Relaxed structures: amorphous Al33Ti30Hf26Ta11 oxide

A learned potential made each cell by melting and quenching, and DFT then relaxed it at 0 K.

A cell of the glass, with its volume free (Al12Hf9O66Ta4Ti10), relaxed in r2SCAN+rVV10:
101
Lattice="10.7428 0 0 0 10.7428 0 0 0 10.7428" pbc="T T T"
Hf 7.702 8.805 0.029
Al 6.538 4.146 0.252
O 5.215 5.315 0.412
O 10.478 6.335 0.708
O 4.585 1.609 0.79
Ta 2.741 8.83 0.878
O 6.164 9.765 0.895
O 2.662 3.554 1.059
O 7.274 7.045 1.073
O 9.368 8.772 1.149
Hf 8.812 5.489 1.429
O 0.921 9.585 1.371
Hf 2.953 5.379 1.479
O 1.857 7.289 1.579
Ta 5.653 0.576 1.827
Al 5.709 6.413 1.758
O 7.169 4.293 1.939
O 4.233 7.612 1.931
O 7.194 1.535 2.129
O 3.59 10.135 2.083
Hf 0.037 7.89 2.365
O 9.65 3.936 2.477
O 4.563 5.233 2.783
O 1.517 5.207 2.903
O 9.197 6.672 3.07
Hf 8.006 2.947 3.431
O 4.818 1.024 3.525
O 6.143 7.116 3.495
Ti 3.157 0.033 3.714
Al 4.45 7.703 3.729
O 7.244 9.627 3.812
O 9.51 1.472 3.887
Ti 7.875 7.863 3.914
O 9.645 9.056 3.935
Hf 0.154 4.517 4.048
O 1.376 0.023 4.124
O 1.058 7.741 4.162
O 6.2 3.504 4.312
O 4.001 9.284 4.467
O 1.103 2.839 4.588
Ti 4.818 4.851 4.554
Ti 8.463 10.722 4.72
O 8.806 4.39 4.846
O 3.619 6.592 4.83
Al 0.261 1.265 4.887
O 7.315 1.399 4.992
O 3.801 3.433 5.064
Hf 5.378 1.892 5.346
Ti 0.281 9.143 5.277
O 3.357 1.008 5.5
Al 2.019 6.947 5.569
O 7.95 7.235 5.557
O 0.873 5.524 5.699
O 10.104 10.732 5.778
Al 2.391 2.607 5.871
O 5.898 5.447 5.919
O 2.075 8.767 6.104
Ti 7.669 5.145 6.155
O 5.446 10.679 6.369
O 7.976 9.739 6.49
Ta 3.598 9.82 6.468
O 1.119 1.507 6.623
O 10.426 8.142 6.612
O 5.278 2.688 7.227
O 2.57 3.801 7.259
O 7.813 3.782 7.343
Al 1.17 5.013 7.409
O 2.317 6.525 7.435
Hf 8.696 8.044 7.509
O 10.742 3.588 7.557
O 8.445 6.09 7.669
O 4.281 8.577 7.71
Ti 6.718 10.315 7.683
O 2.898 0.048 7.899
Al 4.192 3.934 7.944
O 7.448 1.15 8.229
O 4.685 5.568 8.33
Ta 0.537 1.825 8.443
Hf 9.177 4.423 8.648
O 7.036 8.813 8.74
Al 5.816 2.027 8.842
O 0.145 5.682 8.77
Ti 3.562 6.82 8.755
O 0.089 0.101 9.077
O 5.334 0.312 9.095
Ti 3.873 10.002 9.257
O 9.437 8.338 9.412
O 9.638 2.48 9.464
O 4.426 3.053 9.451
O 1.884 2.228 9.573
Al 8.271 1.455 9.81
O 1.245 8.367 9.99
O 2.503 5.981 10.137
Al 0.803 6.642 10.072
O 3.917 8.278 10.144
O 6.883 2.555 10.206
O 8.117 4.847 10.33
Ti 10.516 9.571 10.418
O 2.815 10.552 10.533
O 8.629 10.667 10.513
Al 3.281 2.46 10.654

A cell of the glass, with its volume free (Al11Hf9O64Ta3Ti11), relaxed in r2SCAN+rVV10:
98
Lattice="10.3606 0 0 0 10.3606 0 0 0 10.3606" pbc="T T T"
Ti 2.307 0.443 0.248
Al 6.645 0.925 0.167
O 2.621 2.254 0.263
O 4.023 7.733 0.281
O 1.421 9.063 0.329
O 8.233 10.355 0.38
O 7.671 2.554 0.77
O 0.425 3.832 0.872
Ti 9.769 5.952 0.906
Hf 5.629 6.507 0.875
O 7.046 8.06 1.17
O 0.242 0.832 1.271
O 6.607 4.692 1.435
Ti 2.481 6.906 1.543
Hf 2.935 3.854 1.575
O 3.9 5.67 1.584
O 5.979 1.189 1.786
O 2.732 0.212 1.954
O 0.604 7.347 2.091
Hf 10.331 2.476 2.317
O 8.615 6.149 2.289
Hf 0.931 9.286 2.321
Ta 6.454 2.938 2.427
O 4.587 3.22 2.454
O 1.862 5.261 2.632
O 2.923 8.154 2.789
O 1.888 2.528 2.898
O 5.567 7.114 3.027
Hf 7.738 8.189 3.039
O 8.534 3.426 3.097
O 9.418 9.33 3.269
Al 2.808 1.051 3.621
Al 4.54 8.573 3.634
Al 8.508 5.197 3.917
O 6.585 4.7 3.956
O 4.195 10.301 3.966
O 6.401 9.313 4.057
O 1.425 10.281 4.09
O 9.888 1.696 4.21
O 6.609 1.98 4.204
O 10.229 5.703 4.332
Al 1.649 5.327 4.382
Ti 5.326 5.842 4.533
O 7.994 6.942 4.644
Al 5.695 0.506 4.665
O 3.765 4.966 4.719
Ti 8.33 2.411 4.922
O 3.421 1.999 5.051
Ta 10.147 10.215 5.148
O 4.255 7.66 5.157
O 8.303 0.355 5.516
O 1.552 3.967 5.509
O 8.741 4.143 5.488
O 1.706 6.766 5.536
Al 10.267 6.785 5.714
O 10.027 8.497 5.811
Ti 3.166 3.449 5.993
O 6.152 6.15 6.277
Al 7.639 7.094 6.371
O 5.824 0.733 6.482
O 2.761 9.603 6.543
O 0.558 0.708 6.643
Ta 3.035 7.773 6.611
O 7.847 2.453 6.791
Al 7.335 10.232 6.899
O 4.899 3.685 7.024
O 9.088 6.238 6.992
O 7.393 8.542 7.306
O 3.304 5.737 7.412
Ti 6.131 2.47 7.539
Hf 8.948 4.173 7.536
Ti 2.134 0.673 7.595
O 2.475 2.459 7.664
O 4.445 7.837 7.954
O 7.043 4.364 8.143
O 0.591 4.639 8.119
Hf 5.281 5.714 8.07
O 1.535 7.596 8.096
O 7.86 0.506 8.414
Ti 1.925 5.738 8.675
O 9.552 2.589 8.838
O 9.737 9.312 8.838
O 3.318 10.241 9.102
O 1.024 0.929 9.153
O 6.035 2.224 9.321
O 6.462 6.976 9.31
Ti 9.38 0.664 9.416
Hf 1.153 3.042 9.369
Al 4.466 8.9 9.381
Al 0.509 8.086 9.518
Hf 7.709 8.618 9.558
O 2.607 4.52 9.815
O 5.928 9.771 9.757
O 5.272 4.858 9.853
O 8.69 4.943 10.028
Ti 7.092 4.012 10.106
O 9.308 7.419 10.233
O 1.238 6.511 10.298

A cell of the glass, with its volume free (Al12Hf9O66Ta4Ti10), relaxed in r2SCAN+rVV10:
101
Lattice="10.3014 0 0 0 10.3014 0 0 0 10.3014" pbc="T T T"
O 8.374 9.297 0.074
Al 4.266 4.137 0.181
O 0.981 2.88 0.259
O 1.362 5.59 0.308
Al 9.4 3.094 0.399
O 7.689 3.929 0.484
Al 0.174 6.89 0.472
Hf 2.786 9.33 0.661
O 6.851 7.145 0.922
O 9.06 1.471 1.077
O 4.951 2.846 1.141
O 1.237 8.145 1.216
Hf 5.851 1.064 1.307
Al 1.455 4.225 1.391
O 4.088 7.622 1.399
O 3.345 4.705 1.568
Ta 7.804 5.558 1.581
Ti 8.041 8.588 1.607
O 9.79 4.346 1.673
O 4.055 0.224 1.786
O 1.572 0.593 1.806
O 9.331 6.994 1.935
O 6.7 9.78 2.238
O 5.903 5.248 2.353
O 9.625 9.321 2.495
Ti 3.959 6.235 2.572
Hf 10.013 0.882 2.78
O 6.53 2.038 3.022
O 2.285 6.555 3.098
Ti 2.788 0.718 3.221
Hf 5.087 3.575 3.245
O 1.43 3.987 3.158
Hf 0.685 7.917 3.312
O 8.226 5.145 3.46
O 7.343 7.747 3.457
O 9.109 2.538 3.61
O 2.312 9.176 3.634
Ti 9.965 4.16 3.713
O 3.717 2.188 3.837
O 0.071 6.074 4.086
O 3.921 5.027 4.221
O 1.185 1.106 4.297
Hf 6.45 9.436 4.268
O 8.273 0.21 4.356
O 4.492 10.215 4.417
Ti 7.615 2.048 4.737
Ta 8.458 6.77 4.72
O 4.831 7.759 4.71
Hf 2.013 5.346 4.919
O 9.632 8.346 4.865
O 5.899 3.212 5.118
Ta 3.286 8.759 5.347
O 1.994 7.4 5.42
O 0.525 3.956 5.454
O 6.903 5.874 5.52
O 6.42 0.872 5.676
Ti 4.554 1.517 5.712
O 7.257 8.429 5.922
O 8.153 3.414 5.972
Al 1.126 0.98 6.133
O 9.566 1.365 6.104
O 2.862 0.251 6.225
O 9.301 6.133 6.324
Ti 8.938 9.797 6.342
O 3.604 2.834 6.403
Al 6.653 4.298 6.473
Hf 5.716 7.135 6.621
O 0.528 9.699 6.745
O 2.483 5.355 6.957
O 5.158 5.205 7.052
O 4.167 8.459 7.067
Hf 9.823 3.249 7.18
Al 3.767 4.211 7.405
O 4.959 0.816 7.572
O 1.201 2.108 7.596
O 8.014 0.309 7.844
O 9.159 8.332 7.827
O 6.317 3.049 7.969
O 7.724 5.098 7.982
Al 6.563 1.29 8.093
O 0.212 4.906 8.224
Ta 9.206 6.404 8.169
Al 0.502 9.036 8.416
Ti 3.771 9.951 8.379
O 6.291 7.446 8.514
Ti 2.056 5.793 8.825
O 2.225 9.028 8.919
O 9.051 2.557 9
O 0.631 7.252 8.989
O 3.198 4.058 9.086
Al 6.889 4.177 9.214
O 3.558 6.689 9.233
Al 1.37 1.623 9.335
O 0.168 0.249 9.359
Al 8.693 0.643 9.646
O 2.973 0.905 9.612
O 4.663 9.172 9.775
O 6.797 1.136 9.865
O 5.574 5.166 9.907
Ti 5.272 7.211 9.938
O 8.901 6.136 10.104

A cell of the glass, with its volume free (Al10Hf9O63Ta4Ti10), relaxed in r2SCAN+rVV10:
96
Lattice="10.629 0 0 0 10.629 0 0 0 10.629" pbc="T T T"
O 0.086 5.685 0.042
O 1.803 7.625 0.23
O 2.7 10.22 0.288
O 7.453 7.064 0.351
Hf 1.06 3.753 0.495
Hf 6.194 8.49 0.459
O 10.358 0.158 0.651
O 3.934 2.232 0.728
Al 7.235 5.382 0.76
O 5.334 5.525 1.049
O 9.948 3.104 1.064
O 5.271 10.35 1.206
Al 3.729 0.552 1.256
Ti 5.223 3.495 1.256
O 7.04 3.569 1.354
O 7.69 9.554 1.438
O 10.324 8.21 1.569
O 3.014 6.302 1.755
Ta 9.543 9.866 2.008
Ti 1.312 7.451 2.114
O 1.93 3.444 2.192
O 5.237 7.877 2.173
O 8.305 5.38 2.334
Hf 8.709 3.107 2.493
Hf 6.6 0.28 2.606
O 8.474 1.068 2.576
O 5.594 2.018 2.667
O 2.867 0.895 2.784
O 4.766 4.287 3.009
Ta 4.708 6.297 2.993
O 2.195 8.794 2.957
O 0.663 6.299 3.335
O 10.613 10.207 3.508
Al 2.487 2.556 3.594
Ti 8.242 6.53 3.773
O 8.544 8.299 3.83
Ta 1.866 10.322 4.032
O 9.687 3.545 4.092
O 6.422 6.341 4.14
Ti 5.535 3.038 4.256
O 3.353 6.432 4.28
O 6.474 10.006 4.259
O 1.272 1.575 4.56
Al 1.734 5.744 4.597
O 3.892 2.482 4.824
O 1.793 3.992 4.842
O 7.178 2.464 4.863
Al 0.332 2.981 5.055
O 3.516 10.434 5.101
O 5.434 4.458 5.515
Hf 7.836 9.419 5.548
O 8.641 6.022 5.565
O 1.386 9.378 5.741
O 9.296 0.31 5.959
O 0.98 6.485 6.106
Ti 6.685 5.607 6.274
Ti 3.718 3.629 6.418
O 6.689 8.008 6.487
Hf 8.161 2.032 6.57
O 10.207 2.76 6.623
Al 9.895 6.737 6.623
O 9.442 8.424 6.579
O 7.007 0.325 6.719
O 3.26 5.253 6.718
Ti 3.201 9.767 6.717
O 3.6 7.929 7.014
O 7.516 4.147 7.127
Hf 0.023 9.924 7.115
Al 2.426 6.649 7.151
O 4.899 9.863 7.435
O 2.417 2.79 7.564
O 4.955 3.211 7.687
O 5.795 6.122 7.747
Ti 5.47 8.045 7.851
O 2.027 10.595 7.892
Ti 0.648 2.432 8.17
O 9.921 6.387 8.349
Ti 6.175 0.319 8.414
O 10.348 0.866 8.453
O 7.304 1.989 8.487
Al 6.676 3.693 8.706
O 2.075 6.56 8.827
O 0.315 8.858 8.956
O 10.531 3.732 9.089
O 6.56 9.243 9.131
O 4.742 0.983 9.213
Hf 3.731 2.68 9.314
Al 9.501 5.094 9.466
Al 0.536 7.166 9.583
O 7.836 4.704 9.775
O 4.664 7.551 9.797
O 1.663 2.058 9.929
Hf 1.152 10.547 9.896
O 5.432 3.661 9.986
O 2.908 4.538 10.197
Ta 3.299 6.403 10.468

A cell of the glass, with its volume free (Al12Hf9O66Ta4Ti10), relaxed in r2SCAN+rVV10:
101
Lattice="10.4763 0 0 0 10.4763 0 0 0 10.4763" pbc="T T T"
O 7.18 8.467 0.075
O 8.513 0.902 0.269
O 2.108 8.516 0.475
Al 2.919 4.65 0.638
O 3.813 0.04 0.664
O 9.789 3.681 0.657
Ti 2.903 1.68 0.782
Ti 8.805 7.803 0.818
O 3.644 6.296 0.93
Ti 5.912 2.865 1.047
Hf 5.864 7.047 1.125
O 1.059 0.885 1.232
O 4.13 3.254 1.182
O 0.015 6.863 1.305
O 6.159 1.149 1.476
O 9.348 9.44 1.596
O 7.756 6.624 1.699
Al 3.092 7.787 1.672
Ta 0.122 4.985 1.756
Al 5.134 10.188 1.95
Ti 8.003 0.307 1.987
O 4.699 8.474 1.981
O 6.922 3.928 2.104
O 1.866 4.562 2.111
O 2.755 1.739 2.772
O 6.795 9.691 2.851
Al 1.124 1.021 3.042
O 8.629 1.584 2.965
O 5.387 6.083 3
O 2.702 7.706 3.338
O 9.809 4.803 3.409
O 4.658 0.252 3.537
O 1.048 9.963 3.745
Ta 6.7 4.739 3.807
O 5.137 3.328 4.127
Al 4.215 6.99 4.062
Ti 4.027 1.911 4.239
O 0.306 2.101 4.246
Al 1.396 8.428 4.321
O 7.873 6.123 4.357
Al 8.917 2.047 4.666
O 3.202 5.789 4.882
Al 9.718 5.76 4.901
O 0.353 7.134 4.874
Hf 6.133 9.958 4.875
O 7.748 3.495 4.961
O 5.317 8.044 4.977
O 2.794 3.147 5.098
O 7.819 8.579 5.233
O 8.083 0.585 5.311
O 5.735 5.33 5.478
O 4.79 1.009 5.726
O 0.738 4.831 5.739
Ti 4.132 4.415 5.809
O 2.352 8.388 5.886
Ta 1.005 2.913 5.964
Hf 6.856 7.009 6.068
O 9.578 2.68 6.317
Hf 1.858 6.477 6.435
O 1.857 1.256 6.518
O 8.834 5.629 6.52
Ti 8.682 9.714 6.484
O 10.461 9.554 6.563
Al 8.097 3.748 6.817
O 6.363 9.909 6.92
O 4.283 3.166 7.244
O 3.518 5.584 7.21
Hf 1.913 9.933 7.159
O 7.055 2.249 7.424
Hf 5.114 1.26 7.747
O 6.899 4.901 7.724
O 5.522 7.254 7.682
O 7.993 7.961 7.657
O 1.447 3.493 7.875
O 0.402 6.788 7.865
Al 9.154 6.673 7.952
O 3.925 9.983 8.103
O 8.686 10.473 8.241
Al 3.098 3.285 8.632
O 8.902 3.607 8.588
O 2.684 7.497 8.612
Hf 6.325 8.952 8.711
Ti 4.268 6.441 8.834
Ta 8.105 1.639 8.96
O 1.574 10.067 9.136
O 6.366 0.521 9.237
O 10.252 1.691 9.258
O 3.864 1.851 9.345
Ti 7.378 4.847 9.394
Ti 0.214 3.461 9.489
O 3.655 4.732 9.464
O 8.759 6.113 9.583
Al 3.272 9.378 9.725
Hf 1.016 7.181 9.814
O 9.923 8.459 9.783
O 4.743 8.203 9.882
O 6.854 3.076 9.983
O 5.917 5.802 10.031
O 1.141 5.229 10.188
O 1.951 2.984 10.32
Hf 10.377 10.403 10.36

A cell of the glass, with its volume free (Al12Hf9O68Ta4Ti11), relaxed in r2SCAN+rVV10:
104
Lattice="10.6793 0 0 0 10.6793 0 0 0 10.6793" pbc="T T T"
O 4.052 4.495 0.042
O 5.599 7.565 0.137
Ta 10.201 0.037 0.27
O 1.673 3.076 0.264
Ti 1.979 7.8 0.413
O 3.383 9.206 0.45
O 8.569 7.301 0.652
O 8.662 9.905 0.694
O 6.688 5.336 0.812
O 5.552 1.952 0.94
O 2.864 1.194 1.237
Hf 4.639 6.172 1.201
Hf 7.014 8.569 1.258
O 9.127 5.114 1.607
O 0.508 7.296 1.69
O 0.273 0.488 1.941
Al 3.204 10.269 1.874
O 2.886 6.922 2.019
Ti 1.529 2.336 2.29
Al 6.749 4.507 2.321
Ti 9.519 6.883 2.357
O 6.83 10.307 2.378
O 10.509 2.995 2.63
O 5.016 4.532 2.555
O 5.761 7.384 2.603
O 7.547 2.981 2.662
O 2.024 9.309 2.773
O 2.398 3.766 2.917
Hf 6.096 1.448 2.956
O 8.18 8.126 3.066
O 4.437 10.661 3.078
Al 1.652 7.603 3.198
Ti 9.215 4.01 3.253
O 1.999 1.224 3.747
O 7.537 5.357 3.656
O 10.086 5.716 3.853
Al 7.692 9.864 3.852
Hf 0.522 10.371 3.895
O 10.65 8.285 3.995
O 9.235 10.651 3.976
Hf 3.889 4.057 4.174
O 4.682 2.238 4.271
Hf 6.607 6.958 4.39
O 7.159 0.93 4.546
O 4.927 5.774 4.827
Hf 3.698 0.329 4.907
O 1.922 7.095 4.877
O 9.185 3.055 5
O 6.711 8.97 5.009
Al 8.803 1.271 5.242
Ti 10.284 6.971 5.405
O 1.923 10.104 5.417
O 4.1 8.968 5.548
O 8.513 7.048 5.766
O 10.486 0.622 5.858
O 1.1 2.854 6.076
Al 10.297 3.682 6.232
O 3.448 4.278 6.156
O 5.247 0.319 6.486
O 10.634 5.4 6.474
Hf 2.398 8.249 6.453
O 3.079 1.548 6.588
Al 4.469 5.789 6.555
O 5.962 7.079 6.592
Ta 5.718 9.114 6.774
Ti 1.247 0.783 6.929
O 8.287 1.269 6.97
O 7.66 4.659 7.073
O 0.324 7.836 7.057
Al 2.356 3.3 7.199
O 6.006 2.771 7.399
O 3.118 6.659 7.391
Ti 7.594 6.383 7.503
Ti 4.667 1.698 7.684
O 7.335 9.327 7.728
O 1.747 9.807 7.847
O 9.733 3.284 7.869
Ta 7.833 2.956 8.068
Al 8.305 0.001 8.199
O 4.965 5.202 8.175
Ti 0.254 5.96 8.348
O 4.573 8.897 8.279
O 1.221 1.854 8.447
O 1.635 4.569 8.411
O 3.538 3.087 8.607
O 9.193 6.538 8.584
Al 0.467 8.925 8.703
O 9.836 10.13 8.833
Ti 3.481 5.252 9.026
O 6.982 6.334 9.178
O 7.496 1.201 9.265
O 4.683 1.054 9.403
O 0.997 7.31 9.41
Ti 0.382 3.101 9.634
O 7.812 3.768 9.744
O 10.277 4.88 9.897
Al 4.723 8.838 10.007
O 3.3 6.8 10.211
Ta 8.337 5.576 10.349
Al 6.195 0.885 10.37
O 9.975 1.851 10.369
O 0.87 9.402 10.515
Hf 3.7 2.52 10.618
O 6.051 9.876 10.596
